Relaxed surfaces of Ta3Te4 (P63/m)

Miller indices refer to the conventional cell with roughly a = 10.8 Å, c = 3.6 Å. A slab's termination, or an adsorbate's site, needn't be the most stable one. Unless it was free, the lattice is the bulk crystal's, which may come from another functional.

A (10-10) slab with TaTe2 beyond the crystal's formula (Ta10Te14), relaxed in r2SCAN+rVV10:
24
Lattice="3.606 0 0 0 10.7309 0 0 0 28.5004" pbc="T T F"
Te 2.705 1.976 7.404
Te 0.902 5.253 7.857
Te 0.902 9.232 8.104
Ta 2.705 7.233 8.857
Ta 0.902 1.328 9.412
Ta 2.705 3.701 9.554
Ta 0.902 8.311 10.792
Te 2.705 10.565 11.14
Te 2.705 6.223 11.398
Te 0.902 3.039 11.583
Ta 0.902 0.601 13.311
Te 0.902 8.575 13.734
Te 2.705 2.156 14.766
Ta 2.705 10.13 15.189
Te 2.705 7.692 16.917
Te 0.902 4.508 17.102
Te 0.902 0.166 17.36
Ta 2.705 2.419 17.709
Ta 0.902 7.03 18.946
Ta 2.705 9.403 19.088
Ta 0.902 3.498 19.643
Te 2.705 1.499 20.396
Te 2.705 5.478 20.644
Te 0.902 8.755 21.097

A (10-10) slab with Ta2Te6 beyond the crystal's formula (Ta20Te30), relaxed in r2SCAN+rVV10:
50
Lattice="3.606 0 0 0 21.4618 0 0 0 32.227" pbc="T T F"
Te 2.705 17.627 7.675
Te 2.705 2.092 9.255
Te 2.705 12.694 9.344
Te 0.902 5.331 9.737
Te 0.902 15.889 9.748
Te 0.902 20.151 9.91
Te 0.902 9.29 10.028
Ta 2.705 18.07 10.468
Ta 2.705 7.288 10.764
Ta 0.902 1.4 11.25
Ta 2.705 3.785 11.43
Ta 0.902 12.087 11.364
Ta 2.705 14.451 11.477
Ta 0.902 19.148 12.521
Ta 0.902 8.352 12.707
Te 2.705 21.348 12.95
Te 2.705 10.6 13.077
Te 2.705 17.047 13.053
Te 2.705 6.259 13.297
Te 0.902 3.081 13.446
Te 0.902 13.822 13.534
Ta 0.902 0.596 15.12
Ta 0.902 11.363 15.24
Te 0.902 19.294 15.5
Te 0.902 8.598 15.637
Te 2.705 2.133 16.59
Te 2.705 12.899 16.727
Ta 2.705 20.83 16.987
Ta 2.705 10.135 17.107
Te 2.705 18.371 18.693
Te 2.705 7.65 18.781
Te 0.902 4.472 18.93
Te 0.902 0.13 19.15
Te 0.902 15.146 19.174
Te 0.902 10.845 19.277
Ta 2.705 2.379 19.52
Ta 2.705 13.045 19.706
Ta 0.902 17.741 20.75
Ta 0.902 6.946 20.797
Ta 2.705 20.105 20.863
Ta 2.705 9.331 20.977
Ta 0.902 3.443 21.463
Ta 0.902 14.122 21.759
Te 2.705 1.441 22.199
Te 2.705 12.042 22.317
Te 2.705 5.4 22.49
Te 2.705 16.303 22.479
Te 0.902 19.499 22.883
Te 0.902 8.639 22.971
Te 0.902 14.566 24.552
